Relaxed point defects in LiInP2Se6 (P-31c)

Each is one defect in a periodic cell, named by the atoms that it adds and removes. Nearby atoms may have rearranged, and its site needn't be the most stable one. Unless it was free, the lattice is the bulk crystal's, which may come from another functional.

One interstitial In atom (In7Li6P12Se36, charge -3), relaxed in r2SCAN+rVV10:
61
Lattice="9.6317 5.5609 0 0 11.1217 0 0 0 13.4423" pbc="T T T"
Se 1.31 8.81 1.506
Se 1.203 2.258 1.643
Se 4.159 3.541 1.715
Se 7.136 5.575 1.719
Se 0.854 5.856 1.776
Se 4.541 7.513 1.753
Se 7.506 9.303 1.764
Se 4.143 11.157 1.764
Se 7.41 13.062 1.764
P 6.258 3.72 2.345
P 3.271 9.215 2.302
P 9.608 9.445 2.339
In 3.163 5.609 3.26
In 0.088 11.09 3.437
In 6.366 11.157 3.507
Li 3.081 1.843 3.575
Li 6.484 7.383 3.614
Li 9.519 13.087 3.586
P 6.313 3.696 4.576
P 3.243 9.281 4.564
P 9.577 9.344 4.566
Se 2.06 3.816 5.116
Se 5.225 5.51 5.135
Se 2.174 7.451 5.11
Se 5.363 9.184 5.154
Se 8.557 11.185 5.218
Se 5.184 13.01 5.167
Se 8.595 7.552 5.257
Se 8.341 14.791 5.288
Se 2.344 11.051 5.399
Se 7.38 5.636 8.078
Se 1.359 1.884 8.176
Se 1.144 5.503 8.244
Se 1.103 9.133 8.208
Se 4.503 3.675 8.294
Se 4.342 7.487 8.304
Se 4.482 11.174 8.335
Se 7.638 12.869 8.348
Se 7.516 9.239 8.352
P 0.119 7.34 8.898
P 6.46 7.403 8.901
P 3.388 12.984 8.892
Li 0.164 3.598 9.86
Li 3.208 9.283 9.853
Li 6.614 14.853 9.872
In 3.332 5.525 9.964
In 9.624 5.589 10.039
In 6.536 11.079 10.212
P 0.092 7.24 11.124
P 3.447 12.966 11.123
P 6.425 7.467 11.16
Se 2.284 3.619 11.7
Se 5.564 5.521 11.702
Se 2.197 7.389 11.692
Se 5.154 9.166 11.712
Se 8.852 10.827 11.687
Se 5.547 13.157 11.748
Se 2.594 11.104 11.755
Se 8.49 14.419 11.825
Se 8.388 7.888 11.94
In 0.036 11.129 13.436

One interstitial In atom (In7Li6P12Se36, charge +2, atomic moments summing to 0.7 μB), relaxed in r2SCAN+rVV10:
61
Lattice="9.6317 5.5609 0 0 11.1217 0 0 0 13.4423" pbc="T T T"
Se 4.336 3.702 1.645
Se 4.275 7.469 1.633
Se 7.528 9.242 1.641
Se 7.522 13.044 1.631
Se 1.027 5.541 1.672
Se 4.217 11.124 1.666
Se 1.133 1.909 1.806
Se 7.426 5.6 1.841
Se 1.088 9.208 1.829
P 3.257 9.268 2.308
P 9.6 9.299 2.307
P 6.411 14.791 2.308
In 3.214 5.553 3.381
In 6.424 11.131 3.387
Li 6.376 7.478 3.525
Li 9.595 12.899 3.532
Li 3.284 12.974 3.522
In 0.002 0 3.67
P 6.412 3.702 4.543
P 3.236 9.261 4.544
P 9.626 9.291 4.541
Se 2.094 3.713 5.142
Se 5.347 5.51 5.146
Se 2.182 7.433 5.13
Se 8.538 7.499 5.194
Se 5.326 9.283 5.166
Se 2.217 11.079 5.217
Se 8.55 11.084 5.169
Se 5.379 12.992 5.15
Se 8.5 14.77 5.215
Se 1.133 1.912 8.221
Se 7.415 5.602 8.217
Se 1.096 9.181 8.242
Se 4.256 3.69 8.286
Se 1.085 5.598 8.269
Se 4.308 7.397 8.271
Se 7.45 9.248 8.305
Se 4.288 11.174 8.293
Se 7.539 12.969 8.291
P 3.22 1.861 8.894
P 0.006 7.39 8.896
P 6.398 7.419 8.893
In 9.629 5.56 9.762
Li 6.351 3.708 9.913
Li 0.037 3.782 9.903
Li 3.259 9.203 9.911
In 3.21 5.55 10.051
In 6.423 11.128 10.056
P 3.221 1.89 11.128
P 0.032 7.383 11.13
P 6.378 7.413 11.128
Se 8.547 7.474 11.608
Se 2.207 11.08 11.593
Se 8.5 14.774 11.63
Se 2.11 3.637 11.805
Se 5.419 5.557 11.771
Se 2.104 7.439 11.796
Se 5.359 9.212 11.804
Se 8.608 11.14 11.766
Se 5.296 12.978 11.789
In 0.001 -0.001 13.439

One interstitial In atom (In7Li6P12Se36, charge -2, atomic moments summing to 0.7 μB), loosely relaxed in r2SCAN+rVV10:
61
Lattice="9.6317 5.5609 0 0 11.1217 0 0 0 13.4423" pbc="T T T"
In 9.622 16.664 0.303
Se 1.326 8.731 1.509
Se 1.311 2.26 1.663
Se 4.16 3.504 1.735
Se 7.027 5.613 1.732
Se 7.554 9.229 1.702
Se 4.126 11.151 1.72
Se 7.436 13.073 1.715
Se 0.878 5.813 1.768
Se 4.568 7.513 1.757
P 6.261 3.708 2.337
P 0.013 3.842 2.319
P 3.275 9.203 2.282
In 3.191 5.592 3.249
In 0.068 11.085 3.439
In 6.385 11.126 3.403
Li 3.121 1.829 3.638
Li 9.555 13.048 3.606
Li 6.471 7.382 3.671
P 3.237 9.27 4.537
P 9.588 9.317 4.546
P 6.341 3.67 4.567
Se 2.058 3.814 5.135
Se 2.202 7.426 5.106
Se 5.35 9.232 5.141
Se 5.243 5.473 5.151
Se 8.607 7.517 5.238
Se 8.534 11.147 5.172
Se 5.262 12.961 5.155
Se 2.281 11.033 5.345
Se 8.378 14.795 5.269
Se 1.224 1.888 8.197
Se 1.061 5.535 8.204
Se 7.382 5.641 8.172
Se 1.065 9.149 8.189
Se 4.37 3.677 8.26
Se 4.285 7.467 8.259
Se 7.434 9.266 8.294
Se 4.354 11.175 8.312
Se 7.552 12.929 8.293
P 0.029 7.358 8.859
P 6.387 7.436 8.877
P 3.281 12.99 8.888
Li 0.047 3.681 9.84
In 9.623 5.556 9.924
Li 3.191 9.274 9.889
Li 6.473 14.851 9.903
In 3.234 5.537 9.952
In 6.454 11.128 10.129
P 0.014 7.306 11.085
P 6.387 7.465 11.113
P 3.311 12.987 11.118
Se 2.184 3.645 11.711
Se 5.443 5.568 11.691
Se 2.117 7.394 11.675
Se 8.457 7.639 11.717
Se 5.228 9.211 11.743
Se 8.729 10.95 11.688
Se 2.344 11.135 11.695
Se 8.503 14.596 11.728
Se 5.408 13.109 11.758

One interstitial P atom (In6Li6P13Se36, charge +1), loosely relaxed in r2SCAN+rVV10:
61
Lattice="9.6317 5.5609 0 0 11.1217 0 0 0 13.4423" pbc="T T T"
Se 2.254 2.413 0.681
P 0.364 1.948 1.514
Se 4.386 3.867 1.711
Se 0.977 5.647 1.732
Se 4.197 7.491 1.681
Se 1.081 9.412 1.748
Se 7.348 9.527 1.743
Se 7.602 5.611 1.81
Se 4.266 11.122 1.767
Se 7.449 13.077 1.763
P 3.19 9.312 2.342
P 9.446 9.463 2.333
P 6.488 3.804 2.391
Li 6.378 7.502 3.389
Li 9.594 13.048 3.443
In 3.158 5.627 3.461
Li 3.264 12.983 3.509
In 6.386 11.253 3.605
In 9.611 16.593 3.67
P 9.565 9.346 4.546
P 6.393 3.799 4.613
P 3.204 9.295 4.573
Se 2.056 3.683 5.09
Se 8.499 7.521 5.129
Se 5.336 5.605 5.21
Se 2.093 7.508 5.181
Se 5.288 9.267 5.212
Se 2.191 11.139 5.211
Se 5.283 13.126 5.23
Se 8.574 11.135 5.296
Se 8.474 14.792 5.319
Se 1.081 1.748 8.265
Se 7.451 5.541 8.301
Se 4.294 7.356 8.287
Se 1.004 9.143 8.334
Se 7.412 9.177 8.322
Se 4.303 11.114 8.263
Se 4.216 3.629 8.362
Se 1.046 5.513 8.359
Se 7.503 12.881 8.362
P 6.387 7.341 8.935
P 3.179 12.884 8.878
P 9.601 12.882 8.973
Li 3.214 9.192 9.949
Li 9.511 9.176 9.929
Li 6.396 14.746 10.033
In 3.207 5.589 10.051
In 6.393 11.032 10.113
In 9.578 16.575 10.058
P 3.18 12.799 11.086
P 6.375 7.338 11.167
P 9.6 12.894 11.207
Se 2.01 3.491 11.649
Se 2.174 10.947 11.67
Se 5.355 5.486 11.771
Se 2.066 7.348 11.835
Se 8.477 7.354 11.758
Se 5.296 9.125 11.811
Se 8.58 11.045 11.808
Se 5.227 12.9 11.82
Se 8.51 14.686 11.831

One interstitial P atom (In6Li6P13Se36, charge +3), relaxed in r2SCAN+rVV10:
61
Lattice="9.6317 5.5609 0 0 11.1217 0 0 0 13.4423" pbc="T T T"
Se 4.202 7.455 1.54
Se 7.504 9.267 1.534
Se 4.273 11.121 1.549
Se 7.488 12.985 1.528
Se 1.079 1.837 1.603
Se 4.347 3.741 1.568
Se 1.07 5.486 1.575
Se 7.519 5.561 1.643
Se 1.054 9.295 1.626
P 3.254 9.299 2.17
P 9.579 9.274 2.17
P 6.436 14.764 2.178
Li 6.37 7.507 3.339
Li 9.562 12.866 3.35
In 3.213 5.54 3.375
In 6.419 11.109 3.358
Li 3.325 12.955 3.355
In 0.006 11.109 3.607
P 0.003 3.686 4.419
P 3.205 9.247 4.419
P 6.436 14.825 4.426
Se 2.101 3.633 5.046
Se 5.412 5.53 5.043
Se 2.104 7.451 5.023
Se 8.492 7.49 5.072
Se 5.293 9.235 5.067
Se 2.24 11.088 5.097
Se 8.588 11.052 5.066
Se 5.37 13.015 5.055
Se 8.524 14.723 5.1
Se 1.111 1.958 8.338
Se 7.391 5.589 8.335
Se 4.265 3.668 8.38
Se 1.045 5.626 8.368
Se 4.345 7.443 8.371
Se 1.14 9.192 8.366
Se 7.532 9.232 8.413
Se 4.22 11.153 8.395
Se 7.535 13.048 8.389
P 3.198 1.86 9.011
P 0 7.431 9.016
P 6.434 7.433 9.017
In 9.624 5.572 9.828
Li 6.309 3.726 10.082
Li 0.073 3.815 10.088
In 3.214 5.572 10.076
Li 3.263 9.172 10.098
In 6.42 11.142 10.06
P 3.195 1.919 11.26
P 0.054 7.406 11.265
P 6.379 7.385 11.267
Se 8.58 7.387 11.811
Se 2.112 11.119 11.793
Se 8.557 14.844 11.832
Se 2.146 3.7 11.909
Se 5.359 5.564 11.885
Se 2.13 7.416 11.901
Se 5.43 9.229 11.899
Se 8.562 11.195 11.859
Se 5.284 12.938 11.867
P 0.001 0.002 13.439

One interstitial P atom (In6Li6P13Se36, charge +5), loosely relaxed in r2SCAN+rVV10:
61
Lattice="9.6317 5.5609 0 0 11.1217 0 0 0 13.4423" pbc="T T T"
Se 7.714 13.436 0.436
Se 7.682 9.118 1.35
Se 1.087 5.55 1.5
Se 4.442 3.677 1.577
P 6.698 3.953 1.557
Se 7.417 5.986 1.645
Se 1.274 1.925 1.726
Se 4.227 7.551 1.709
Se 1.032 9.369 1.692
Se 4.199 11.178 1.808
P 0.1 3.705 2.168
P 3.107 9.32 2.357
P 5.912 13.76 3.063
In 6.332 10.447 3.208
Li 0.065 7.42 3.289
In 3.002 5.748 3.396
In 9.602 5.672 3.419
Li 6.232 7.31 3.614
Li 2.923 1.791 3.881
P 9.5 9.351 4.393
P 3.054 9.309 4.602
Se 8.349 11.215 4.784
P 6.206 3.81 4.919
Se 8.462 7.549 5.088
Se 8.37 14.865 5.132
Se 1.902 3.931 5.163
Se 5.12 5.661 5.198
Se 1.991 7.492 5.195
Se 5.166 9.248 5.272
Se 1.953 11.054 5.324
Se 5.246 13.25 6.162
Se 4.338 3.481 7.934
Se 1.12 1.988 8.088
Se 4.225 10.996 8.232
Se 7.441 5.518 8.28
Se 7.466 9.16 8.307
Se 4.295 7.296 8.411
Se 7.66 12.875 8.382
Se 1.169 5.584 8.526
Se 1.154 9.16 8.503
P 3.184 12.822 8.767
P 6.419 7.338 8.96
P 0.063 7.366 9.112
In 0.077 0.202 9.73
In 6.449 11.003 10.04
Li 6.431 14.774 9.987
Li 0.017 3.67 10.075
Li 3.283 9.232 10.146
In 3.202 5.805 10.408
P 3.228 12.944 11.011
P 6.494 7.343 11.197
P 0.057 7.256 11.34
Se 2.134 11.161 11.64
Se 5.307 12.902 11.635
Se 2.224 3.626 11.724
Se 8.626 7.246 11.721
Se 5.472 5.485 11.83
Se 5.445 9.148 11.852
Se 8.613 11.01 11.894
Se 8.519 14.664 12.002
Se 2.077 7.502 12.119

One interstitial P atom (In6Li6P13Se36, charge -1), loosely relaxed in r2SCAN+rVV10:
61
Lattice="9.6317 5.5609 0 0 11.1217 0 0 0 13.4423" pbc="T T T"
P 1.271 3.048 1.016
Se 0.97 0.902 1.387
Se 3.575 3.534 1.622
Se 4.263 10.972 1.649
Se 7.307 13.042 1.64
Se 7.548 5.453 1.711
Se 4.367 7.383 1.672
Se 7.514 9.29 1.676
Se 1.131 9.025 1.789
Se 0.707 6.097 1.98
P 6.195 3.765 2.201
P 3.243 9.152 2.304
P 9.577 9.602 2.305
In 3.058 5.554 3.287
Li 6.455 7.369 3.362
In 6.388 11.165 3.364
Li 3.117 12.81 3.383
In 9.547 16.602 3.586
Li 9.538 13.048 3.89
P 6.294 3.719 4.41
P 3.256 9.224 4.539
P 9.57 9.329 4.526
Se 5.228 5.521 5.049
Se 8.514 7.491 5.111
Se 5.345 9.274 5.142
Se 5.274 13.012 5.085
Se 2.013 3.703 5.151
Se 2.247 7.419 5.241
Se 2.172 11.027 5.173
Se 8.441 11.065 5.265
Se 8.342 14.872 5.27
Se 1.209 1.885 8.247
Se 4.378 3.703 8.202
Se 1.104 5.666 8.249
Se 7.551 5.668 8.315
Se 4.426 7.504 8.263
Se 1.095 9.293 8.298
Se 7.56 9.291 8.345
Se 4.397 11.186 8.275
Se 7.589 13.039 8.344
P 3.323 13.006 8.829
P 0.064 7.463 8.929
P 6.504 7.474 8.949
In 3.329 5.625 9.912
Li 0.075 3.754 9.986
Li 6.518 3.775 10.044
Li 3.295 9.319 9.995
In 0.081 0.059 10.055
In 6.519 11.172 10.097
P 3.324 1.924 11.05
P 0.11 7.471 11.162
P 6.494 7.469 11.178
Se 2.251 3.755 11.574
Se 5.45 5.63 11.748
Se 2.218 7.451 11.731
Se 2.3 11.215 11.684
Se 8.592 7.47 11.791
Se 5.432 9.272 11.817
Se 8.717 11.191 11.782
Se 5.383 13.058 11.774
Se 8.694 14.835 11.826

One interstitial P atom (In6Li6P13Se36, charge -3), relaxed in r2SCAN+rVV10:
61
Lattice="9.6317 5.5609 0 0 11.1217 0 0 0 13.4423" pbc="T T T"
Se 1.47 1.689 1.16
Se 7.568 5.591 1.593
Se 4.435 3.743 1.689
Se 4.461 7.449 1.735
Se 1.341 9.068 1.821
Se 7.606 13.067 1.795
Se 1.013 5.748 1.86
Se 7.611 9.464 1.855
Se 4.568 11.058 1.9
P 6.545 14.898 2.296
P 0.115 3.767 2.363
P 3.436 9.245 2.414
In 0.287 11.274 3.075
Li 3.306 12.978 3.292
In 3.243 5.589 3.403
Li 6.61 7.485 3.414
Li 0.058 7.472 3.686
In 6.593 11.165 3.699
P 0.058 3.803 4.531
P 6.545 3.827 4.526
P 3.361 9.282 4.628
Se 8.757 7.431 5.031
Se 2.18 3.707 5.12
Se 5.463 5.632 5.101
Se 2.263 11.115 5.101
Se 8.631 15.025 5.121
Se 2.28 7.479 5.23
Se 5.416 13.169 5.171
Se 5.42 9.228 5.338
Se 8.666 11.101 5.432
Se 1.152 1.895 8.142
Se 4.224 3.817 8.087
Se 1.058 5.639 8.19
Se 4.228 11.242 8.239
Se 7.498 12.914 8.188
Se 7.463 5.658 8.445
Se 4.23 7.427 8.374
Se 7.359 9.241 8.368
Se 0.966 9.254 8.39
P 9.56 12.951 8.891
P 3.255 1.98 8.959
P 6.299 7.451 9.012
Li 6.291 3.646 9.783
Li 0.061 3.722 9.752
In 0.027 0.359 10.017
In 3.141 5.382 10.025
In 6.23 11.163 10.106
Li 2.834 9.196 10.279
P 9.424 12.774 11.107
P 6.21 7.476 11.244
P 3.048 12.63 11.269
Se 8.562 10.807 11.547
Se 2.04 3.501 11.646
Se 5.249 13.105 11.653
Se 8.092 14.359 11.71
Se 5.294 5.545 11.776
Se 1.913 7.156 11.757
Se 5.038 9.248 11.818
Se 8.263 7.602 11.9
Se 0.906 10.364 12.169
P 2.573 11.468 13.133

One interstitial P atom (In6Li6P13Se36, charge +2, atomic moments summing to 0.6 μB), loosely relaxed in r2SCAN+rVV10:
61
Lattice="9.6317 5.5609 0 0 11.1217 0 0 0 13.4423" pbc="T T T"
Se 4.215 7.407 1.543
Se 4.189 11.091 1.54
Se 4.264 3.675 1.615
Se 0.971 5.501 1.648
Se 1.003 9.161 1.64
Se 7.466 9.232 1.625
Se 7.4 12.964 1.629
Se 1.017 1.864 1.695
Se 7.39 5.498 1.67
P 3.234 9.238 2.138
P 9.551 9.244 2.267
P 6.348 14.771 2.264
Li 3.178 1.84 3.375
In 3.142 5.494 3.37
Li 6.338 7.418 3.368
In 6.351 11.093 3.382
In 9.482 5.603 3.496
Li 9.437 12.82 3.45
P 3.115 9.24 4.39
P 6.347 3.665 4.495
P 9.563 9.256 4.503
Se 2.042 7.435 5.001
Se 2.104 11.058 5.042
Se 2.028 3.668 5.128
Se 5.31 5.494 5.094
Se 8.451 7.474 5.147
Se 5.199 9.223 5.051
Se 5.288 12.97 5.117
Se 8.455 14.765 5.113
Se 8.488 11.045 5.15
Se 4.342 3.753 8.249
Se 1.219 2.024 8.295
Se 1.109 5.695 8.326
Se 7.482 5.655 8.315
Se 4.379 7.512 8.327
Se 7.564 9.287 8.341
Se 1.167 9.275 8.445
Se 4.29 11.206 8.37
Se 7.604 13.079 8.394
P 3.319 1.947 8.957
P 0.057 7.473 9.03
P 6.474 7.495 8.96
In 0.073 0.189 9.857
Li 6.373 3.83 9.964
In 3.304 5.61 10.011
Li 0.123 3.802 10.065
In 6.479 11.154 10.056
Li 3.293 9.208 10.16
P 3.366 2.01 11.18
P 6.471 7.454 11.197
P 0.121 7.337 11.271
Se 2.273 3.766 11.824
Se 5.438 5.627 11.807
Se 8.607 7.425 11.774
Se 2.131 11.069 11.821
Se 8.648 11.109 11.822
Se 5.462 13.071 11.782
Se 2.18 7.402 11.913
Se 5.461 9.269 11.86
Se 8.535 14.685 11.982
P 0.294 10.577 13.214

One interstitial P atom (In6Li6P13Se36, charge -2, atomic moments summing to 0.6 μB), loosely relaxed in r2SCAN+rVV10:
61
Lattice="9.6317 5.5609 0 0 11.1217 0 0 0 13.4423" pbc="T T T"
Se 1.435 1.702 1.11
Se 7.578 5.589 1.599
Se 4.45 3.74 1.655
Se 4.491 7.453 1.722
Se 1.377 9.12 1.72
Se 1.036 5.727 1.821
Se 7.639 9.427 1.835
Se 7.634 13.066 1.754
Se 4.59 11.067 1.884
P 6.555 14.883 2.279
P 0.139 3.753 2.355
P 3.457 9.253 2.381
In 0.287 11.249 3.069
Li 3.329 12.984 3.28
In 3.26 5.585 3.366
Li 6.618 7.478 3.44
Li 0.06 7.469 3.618
In 6.631 11.155 3.656
P 0.09 3.79 4.526
P 6.549 3.807 4.511
P 3.362 9.286 4.599
Se 8.787 7.417 5.029
Se 2.206 3.714 5.113
Se 5.446 5.596 5.098
Se 2.258 11.12 5.074
Se 5.434 13.135 5.136
Se 8.637 14.999 5.104
Se 2.269 7.483 5.174
Se 5.414 9.256 5.331
Se 8.685 11.097 5.392
Se 4.18 3.675 8.22
Se 0.98 5.565 8.243
Se 7.432 12.891 8.226
Se 1.057 1.891 8.326
Se 7.323 5.654 8.307
Se 4.178 7.438 8.332
Se 0.904 9.19 8.332
Se 7.325 9.262 8.388
Se 4.111 11.156 8.454
P 9.508 12.907 8.895
P 6.251 7.465 8.981
P 3.141 1.893 9.114
Li 6.285 3.66 9.822
In 3.114 5.44 9.997
In 9.416 5.724 9.957
Li 9.576 9.248 9.95
Li 2.908 9.17 10.163
In 6.241 11.17 10.173
P 9.438 12.818 11.125
P 6.218 7.456 11.215
P 3.165 12.911 11.445
Se 8.513 10.91 11.682
Se 5.365 13.199 11.742
Se 8.182 14.49 11.687
Se 2.071 3.682 11.786
Se 5.274 5.559 11.762
Se 1.917 7.173 11.764
Se 8.295 7.491 11.845
Se 5.084 9.23 11.838
Se 1.242 10.372 11.867
P 2.659 11.552 13.086

One interstitial P atom (In6Li6P13Se36, charge -4, atomic moments summing to 0.7 μB), relaxed in r2SCAN+rVV10:
61
Lattice="9.6317 5.5609 0 0 11.1217 0 0 0 13.4423" pbc="T T T"
Se 1.541 1.74 1.076
Se 7.487 5.526 1.544
Se 4.356 3.638 1.709
Se 4.508 7.42 1.758
Se 1.369 9.05 1.792
Se 7.571 13.028 1.789
Se 0.989 5.715 1.887
Se 7.636 9.396 1.876
Se 4.561 11.018 1.899
P 6.494 14.864 2.278
P 0.133 3.715 2.428
P 3.433 9.203 2.42
In 0.264 0.209 3.072
Li 3.279 12.916 3.306
In 3.246 5.558 3.38
Li 6.644 7.435 3.432
Li 0.059 7.497 3.658
In 6.587 11.132 3.685
P 6.536 3.781 4.51
P 0.026 3.819 4.601
P 3.378 9.269 4.639
Se 2.165 3.722 5.143
Se 5.466 5.596 5.082
Se 2.317 11.089 5.15
Se 5.375 13.131 5.149
Se 8.601 14.984 5.123
Se 2.289 7.461 5.217
Se 8.677 7.54 5.208
Se 5.457 9.165 5.307
Se 8.672 11.195 5.394
Se 1.176 1.936 8.058
Se 4.262 3.841 8.057
Se 1.038 5.666 8.19
Se 4.249 11.264 8.21
Se 7.493 12.945 8.21
Se 4.252 7.449 8.379
Se 0.982 9.268 8.4
Se 7.361 9.269 8.39
Se 7.509 5.686 8.488
P 3.265 2.013 8.891
P 9.555 12.977 8.906
P 6.321 7.466 9.032
Li 0.057 3.741 9.746
Li 6.305 3.676 9.793
In 0.138 0.436 10.027
In 3.151 5.395 9.998
In 6.22 11.186 10.11
Li 2.824 9.155 10.307
P 9.411 12.791 11.125
P 3.005 12.644 11.194
P 6.219 7.493 11.265
Se 2.024 3.524 11.595
Se 8.549 10.821 11.552
Se 5.211 13.13 11.615
Se 8.082 14.37 11.742
Se 5.284 5.572 11.787
Se 1.901 7.141 11.774
Se 5.028 9.264 11.823
Se 8.271 7.612 11.928
Se 0.928 10.358 12.178
P 2.607 11.496 13.071

One interstitial Se atom (In6Li6P12Se37, charge +2), loosely relaxed in r2SCAN+rVV10:
61
Lattice="9.6317 5.5609 0 0 11.1217 0 0 0 13.4423" pbc="T T T"
Se 1.184 2.435 1.38
Se 4.288 7.6 1.65
Se 4.444 3.906 1.735
Se 1.14 9.476 1.681
Se 7.525 9.49 1.666
Se 4.284 11.255 1.66
Se 7.575 5.721 1.775
Se 7.551 13.2 1.76
Se 0.93 5.973 2.022
P 3.251 9.425 2.278
P 9.581 9.538 2.336
P 6.523 3.892 2.395
Li 3.254 2.021 3.348
Li 6.442 7.58 3.408
In 6.419 11.299 3.439
In 3.325 5.745 3.503
In 0.017 11.079 3.561
Li 9.532 13.209 3.751
P 0.044 3.839 4.547
P 3.259 9.412 4.511
P 6.452 3.86 4.622
Se 2.148 3.793 5.128
Se 8.618 7.554 5.056
Se 5.35 9.379 5.129
Se 2.22 11.246 5.114
Se 2.19 7.621 5.177
Se 5.374 13.152 5.162
Se 5.417 5.675 5.253
Se 8.572 11.153 5.252
Se 8.53 14.941 5.347
Se 1.1 1.658 8.23
Se 7.416 9.023 8.229
Se 4.273 10.968 8.16
Se 4.354 3.417 8.309
Se 1.013 5.414 8.325
Se 7.396 5.398 8.322
Se 4.265 7.317 8.293
Se 7.553 12.895 8.355
Se 1.106 9.029 8.458
P 3.203 12.74 8.843
P 6.368 7.224 8.924
P 0.007 7.22 9.017
In 3.286 5.364 9.856
Li 9.375 9.042 9.879
In 6.374 10.949 9.912
Li 3.335 9.189 9.972
In 9.568 16.503 10.026
Li 6.431 14.648 10.162
P 3.238 12.635 11.075
P 6.353 7.246 11.154
Se 1.922 3.327 11.3
P 9.514 12.731 11.259
Se 5.278 5.428 11.786
Se 8.457 7.215 11.759
Se 5.339 9.079 11.772
Se 2.128 10.897 11.756
Se 8.377 10.942 11.756
Se 5.26 12.771 11.802
Se 8.635 14.603 11.922
Se 2.037 6.907 12.003
Se 1.78 4.715 13.317

One interstitial Se atom (In6Li6P12Se37, charge +4), relaxed in r2SCAN+rVV10:
61
Lattice="9.6317 5.5609 0 0 11.1217 0 0 0 13.4423" pbc="T T T"
Se 4.196 7.434 1.532
Se 7.503 9.28 1.532
Se 7.485 12.982 1.521
Se 1.093 1.858 1.648
Se 4.337 3.753 1.576
Se 1.084 5.49 1.568
Se 4.269 11.107 1.551
Se 7.486 5.565 1.692
Se 1.061 9.275 1.666
P 3.273 9.281 2.185
P 9.571 9.304 2.185
P 6.418 14.741 2.197
In 3.206 5.539 3.399
Li 6.354 7.546 3.371
In 6.411 11.113 3.375
Li 9.535 12.841 3.376
Li 3.355 12.944 3.39
In 9.63 16.671 3.666
P 3.201 9.265 4.435
P 9.62 9.254 4.434
P 6.438 14.817 4.445
Se 2.091 3.611 5.047
Se 5.426 5.538 5.042
Se 2.087 7.47 5.012
Se 8.469 7.502 5.08
Se 5.284 9.238 5.091
Se 2.246 11.108 5.115
Se 8.578 11.059 5.082
Se 5.368 13.015 5.08
Se 8.526 14.705 5.111
Se 1.107 1.978 8.325
Se 7.388 5.576 8.323
Se 4.348 7.447 8.344
Se 4.265 3.662 8.355
Se 1.052 5.62 8.35
Se 1.164 9.179 8.355
Se 7.549 9.214 8.425
Se 4.206 11.138 8.395
Se 7.542 13.069 8.39
P 3.194 1.86 8.992
P 0.013 7.427 9.001
P 6.432 7.42 9.001
In 0.004 0.008 9.771
Li 6.278 3.736 10.047
In 6.426 11.142 10.039
Li 0.1 3.839 10.064
In 3.221 5.57 10.053
Li 3.274 9.133 10.069
P 3.218 1.941 11.24
P 0.065 7.379 11.25
P 6.36 7.4 11.25
Se 2.148 11.118 11.747
Se 8.573 7.405 11.766
Se 8.543 14.825 11.787
Se 2.152 3.701 11.914
Se 5.361 5.575 11.882
Se 2.134 7.401 11.903
Se 5.436 9.247 11.905
Se 8.548 11.196 11.867
Se 5.299 12.93 11.864
Se 0.003 0.002 13.439

One interstitial Se atom (In6Li6P12Se37, charge -2), loosely relaxed in r2SCAN+rVV10:
61
Lattice="9.6317 5.5609 0 0 11.1217 0 0 0 13.4423" pbc="T T T"
Se 1.067 1.401 1.223
Se 4.347 3.56 1.628
Se 7.486 5.401 1.641
Se 4.393 7.336 1.713
Se 7.577 12.914 1.729
Se 0.966 5.576 1.809
Se 7.612 9.195 1.76
Se 4.337 10.924 1.792
Se 1.194 8.817 2.097
P 0.119 3.569 2.292
P 6.448 14.705 2.269
P 3.348 9.086 2.467
In 3.202 5.424 3.329
In 0.098 11.039 3.288
Li 3.188 12.792 3.273
Li 6.535 7.3 3.455
In 6.519 10.996 3.481
Li 0.025 7.214 3.821
P 0.047 3.634 4.491
P 6.434 14.741 4.5
P 3.347 9.131 4.676
Se 2.156 3.562 5.079
Se 5.338 5.419 5.078
Se 8.71 7.305 5.089
Se 5.368 12.929 5.114
Se 2.237 10.965 5.166
Se 8.509 14.828 5.175
Se 2.331 7.28 5.269
Se 5.425 9.178 5.315
Se 8.591 10.931 5.308
Se 0.989 9.254 8.07
Se 7.197 5.841 8.151
Se 7.523 12.986 8.205
Se 1.065 5.628 8.289
Se 1.212 2.048 8.378
Se 4.243 3.819 8.396
Se 4.207 7.625 8.362
Se 7.402 9.445 8.413
Se 4.318 11.385 8.512
P 9.616 13.014 8.794
P 6.289 7.679 8.997
P 3.244 2.043 9.26
In 9.28 5.526 9.674
Li 6.38 3.848 9.813
Li 3.091 9.486 9.956
Li 0.077 3.752 10.092
In 3.199 5.678 10.114
In 6.409 11.373 10.271
P 9.598 13.094 11.03
P 6.364 7.659 11.231
Se 1.662 11.386 11.164
Se 8.367 14.817 11.545
P 3.448 2.03 11.562
Se 8.446 7.586 11.749
Se 2.052 7.653 11.685
Se 8.724 11.202 11.733
Se 5.39 5.793 11.795
Se 5.675 13.495 11.757
Se 2.264 3.906 11.905
Se 5.223 9.438 11.859
Se 1.518 10.442 13.268
